Relaxed crystal structures

ZnNiTe3O8 (C2), relaxed in r2SCAN+U:
{"group": "C2", "cell": {"a": 12.536, "b": 5.213, "c": 11.646, "beta": 98.86}, "sites": [["Zn", "4c", 0.2302, 0, 0.0969], ["Ni", "4c", 0.2341, 0.6104, 0.6046], ["Te", "2a", 0, 0.6465, 0], ["Te", "2b", 0, 0.9682, 0.5], ["Te", "4c", 0.1351, 0.9908, 0.8012], ["Te", "4c", 0.137, 0.61, 0.3101], ["O", "4c", 0.0808, 0.8732, 0.1047], ["O", "4c", 0.0812, 0.7394, 0.6033], ["O", "4c", 0.1138, 0.6736, 0.8863], ["O", "4c", 0.1135, 0.9371, 0.3851], ["O", "4c", 0.1982, 0.4407, 0.4475], ["O", "4c", 0.2011, 0.1597, 0.9375], ["O", "4c", 0.2318, 0.2796, 0.714], ["O", "4c", 0.2372, 0.3028, 0.226]]}
